Relaxed structures: P6/mmm YSi2(10-10) on Fm-3m GdSb(100)

5 cells of YSi2(10-10) on 4 of GdSb(100), with [2-423] along [011]; the film is strained by −0.9% and −3.1% in the plane and +3.1% along its normal. The learned potential PET-MAD placed the film on the substrate, for up to three pairs of terminations. DFT then relaxed up to 6 Å on each side of the interface, with the rest of the substrate held and the rest of the film rigid, and the same atoms of each slab alone.

The interface (16 Gd, 16 Sb, 40 Si and 20 Y atoms), relaxed in r2SCAN+rVV10:
92
Lattice="8.8078 0 0 0 8.8078 0 0 0 38.4" pbc="T T F"
Sb 4.401 0.007 6.838
Sb 8.805 0.007 6.838
Sb 4.401 4.411 6.838
Sb 8.805 4.411 6.838
Gd 2.198 2.21 7.082
Gd 6.602 2.21 7.082
Gd 2.198 6.614 7.082
Gd 6.602 6.614 7.082
Gd 0.002 0.006 9.989
Gd 4.406 0.006 9.989
Gd 0.002 4.41 9.989
Gd 4.406 4.41 9.989
Sb 2.201 2.208 10.068
Sb 6.605 2.208 10.068
Sb 2.201 6.612 10.068
Sb 6.605 6.612 10.068
Sb 4.405 0.01 13.039
Sb 0.001 0.01 13.124
Gd 2.193 2.234 13.142
Gd 6.628 2.223 13.14
Sb 4.405 4.414 13.132
Gd 2.182 6.605 13.141
Gd 6.616 6.594 13.142
Sb 0.001 4.414 13.213
Gd 4.406 0.013 16.031
Gd 0.002 0.015 16.24
Sb 2.188 2.121 16.267
Sb 6.509 2.23 16.268
Gd 4.406 4.418 16.258
Sb 2.302 6.606 16.268
Sb 6.625 6.714 16.266
Gd 0.002 4.417 16.495
Si 8.049 1.919 18.436
Si 0.761 6.92 18.436
Si 2.488 3.658 18.453
Si 6.323 5.182 18.452
Si 4.405 0.017 18.802
Y 1.767 0.88 19.63
Y 5.297 2.658 19.642
Y 3.514 6.183 19.641
Y 7.044 7.962 19.63
Y 0.002 4.42 19.957
Si 7.952 1.76 20.765
Si 2.673 3.496 20.784
Si 6.137 5.347 20.783
Si 0.859 7.082 20.765
Si 4.405 0.017 21.018
Si 4.406 4.42 22.035
Si 6.226 0.938 22.073
Si 0.904 2.598 22.064
Si 7.907 6.242 22.064
Si 2.585 7.901 22.072
Y 0.001 0.016 23.329
Y 3.536 1.796 23.296
Y 7.058 3.557 23.268
Y 1.752 5.284 23.268
Y 5.274 7.044 23.297
Si 6.165 0.898 24.431
Si 0.881 2.659 24.431
Si 4.404 4.421 24.431
Si 7.927 6.183 24.431
Si 2.642 7.944 24.431
Si 4.405 0.013 25.689
Si 7.928 1.774 25.689
Si 2.643 3.536 25.689
Si 6.167 5.297 25.689
Si 0.882 7.059 25.689
Y 1.762 0.895 26.795
Y 5.285 2.656 26.795
Y 0.001 4.418 26.795
Y 3.524 6.18 26.795
Y 7.047 7.941 26.795
Si 4.406 0.013 28.015
Si 7.929 1.775 28.015
Si 2.644 3.537 28.015
Si 6.167 5.298 28.015
Si 0.883 7.06 28.015
Si 6.165 0.9 29.279
Si 0.88 2.662 29.279
Si 4.404 4.423 29.279
Si 7.927 6.185 29.279
Si 2.642 7.946 29.279
Y 0.002 0.014 30.457
Y 3.525 1.775 30.457
Y 7.048 3.537 30.457
Y 1.764 5.298 30.457
Y 5.287 7.06 30.457
Si 6.165 0.891 31.566
Si 0.881 2.652 31.566
Si 4.404 4.414 31.566
Si 7.927 6.176 31.566
Si 2.642 7.937 31.566

The strained slab of P6/mmm YSi2(10-10) alone (40 Si and 20 Y atoms), relaxed in r2SCAN+rVV10:
60
Lattice="8.8078 0 0 0 8.8078 0 0 0 26.88" pbc="T T F"
Si 4.402 0.02 6.963
Si 7.925 1.782 6.963
Si 2.64 3.543 6.963
Si 6.164 5.305 6.963
Si 0.879 7.066 6.963
Y 1.76 0.902 8.086
Y 5.283 2.663 8.086
Y 8.806 4.425 8.086
Y 3.521 6.187 8.086
Y 7.044 7.948 8.086
Si 4.402 0.023 9.231
Si 7.925 1.784 9.231
Si 2.64 3.546 9.231
Si 6.163 5.307 9.231
Si 0.879 7.069 9.231
Si 6.165 0.899 10.486
Si 0.881 2.661 10.486
Si 4.404 4.422 10.486
Si 7.927 6.184 10.486
Si 2.642 7.945 10.486
Y 0 0.019 11.691
Y 3.523 1.781 11.691
Y 7.046 3.542 11.691
Y 1.761 5.304 11.691
Y 5.284 7.065 11.691
Si 6.164 0.902 12.81
Si 0.88 2.663 12.81
Si 4.403 4.425 12.81
Si 7.926 6.186 12.81
Si 2.641 7.948 12.81
Si 4.404 0.017 14.068
Si 7.927 1.778 14.068
Si 2.642 3.54 14.068
Si 6.165 5.301 14.068
Si 0.881 7.063 14.068
Y 1.761 0.899 15.174
Y 5.284 2.66 15.174
Y 0 4.422 15.174
Y 3.523 6.184 15.174
Y 7.046 7.945 15.174
Si 4.405 0.017 16.394
Si 7.928 1.779 16.394
Si 2.643 3.541 16.394
Si 6.166 5.302 16.394
Si 0.882 7.064 16.394
Si 6.164 0.904 17.658
Si 0.879 2.666 17.658
Si 4.402 4.427 17.658
Si 7.926 6.189 17.658
Si 2.641 7.95 17.658
Y 0.001 0.018 18.836
Y 3.524 1.779 18.836
Y 7.047 3.541 18.836
Y 1.763 5.303 18.836
Y 5.286 7.064 18.836
Si 6.164 0.895 19.945
Si 0.88 2.656 19.945
Si 4.403 4.418 19.945
Si 7.926 6.179 19.945
Si 2.641 7.941 19.945
